Relaxed structures: R-3m RbNdS2(0001) on R-3m RbHoSe2(0001)

2 cells of RbNdS2(0001) on 2 of RbHoSe2(0001), with [11-20] along [11-20]; the film is strained by −0.5% and −0.5% in the plane and +0.5% along its normal. The learned potential PET-MAD placed the film on the substrate, for up to three pairs of terminations. DFT then relaxed up to 6 Å on each side of the interface, with the rest of the substrate held and the rest of the film rigid, and the same atoms of each slab alone.

The interface (6 Ho, 6 Nd, 12 Rb, 12 S and 12 Se atoms), relaxed in r2SCAN+rVV10:
48
Lattice="-2.0881 3.6167 0 -6.2643 -3.6167 0 0 0 60.48" pbc="T T F"
Rb -4.193 -0.014 7.047
Se -6.276 -1.213 9.169
Se -4.167 2.416 9.164
Ho -4.196 -2.423 10.739
Ho -2.076 1.21 10.73
Se -4.176 0 12.313
Se 0 0 12.313
Rb -6.264 -1.206 14.71
Rb -2.088 -1.206 14.71
Se -4.176 -2.411 17.107
Se -2.088 1.206 17.107
Ho -4.176 0 18.659
Ho 0 0 18.659
Se -6.264 -1.206 20.211
Se -2.088 -1.206 20.211
Rb -4.176 -2.411 22.609
Rb -2.088 1.206 22.609
Se -4.178 0.001 25.022
Se -0.002 0 25.022
Ho -6.266 -1.205 26.572
Ho -2.09 -1.205 26.572
Se -4.178 -2.41 28.123
Se -2.089 1.206 28.123
Rb -4.18 0.001 30.536
Rb -0.002 0 30.536
S -4.182 -2.411 32.844
S -2.093 1.206 32.843
Nd -6.27 -1.206 34.381
Nd -2.093 -1.206 34.381
S -4.182 0 35.916
S -0.006 0 35.916
Rb -4.183 -2.412 38.212
Rb -2.095 1.205 38.212
S -6.269 -1.206 40.513
S -2.093 -1.206 40.513
Nd -4.182 -0.001 42.05
Nd -0.006 -0.001 42.05
S -4.183 -2.412 43.59
S -2.095 1.204 43.59
Rb -6.271 -1.206 45.889
Rb -2.095 -1.206 45.889
S -6.25 -3.602 48.154
S -4.201 -0.01 48.151
Nd -2.108 1.2 49.707
Nd -4.166 -2.401 49.766
S -6.293 -1.216 51.332
S -2.083 -1.195 51.294
Rb -0.022 -0.011 53.327

The strained slab of R-3m RbNdS2(0001) alone (6 Nd, 6 Rb and 12 S atoms), relaxed in r2SCAN+rVV10:
24
Lattice="-2.0881 3.6167 0 -6.2643 -3.6167 0 0 0 35.84" pbc="T T F"
Rb -6.241 -3.604 6.74
S -4.203 -2.426 8.739
S -2.078 1.212 8.689
Nd -2.118 -1.222 10.213
Nd -6.256 -1.201 10.282
S -4.164 0.008 11.775
S -0.032 -0.017 11.788
Rb -4.185 -2.415 14.083
Rb -2.097 1.202 14.083
S -6.271 -1.209 16.385
S -2.095 -1.209 16.385
Nd -4.185 -0.004 17.922
Nd -0.008 -0.004 17.922
S -4.185 -2.415 19.462
S -2.097 1.201 19.462
Rb -6.273 -1.209 21.761
Rb -2.097 -1.21 21.761
S -6.252 -3.606 24.025
S -4.203 -0.013 24.022
Nd -4.168 -2.404 25.638
Nd -2.111 1.197 25.578
S -6.295 -1.219 27.204
S -2.085 -1.199 27.165
Rb -0.024 -0.014 29.198
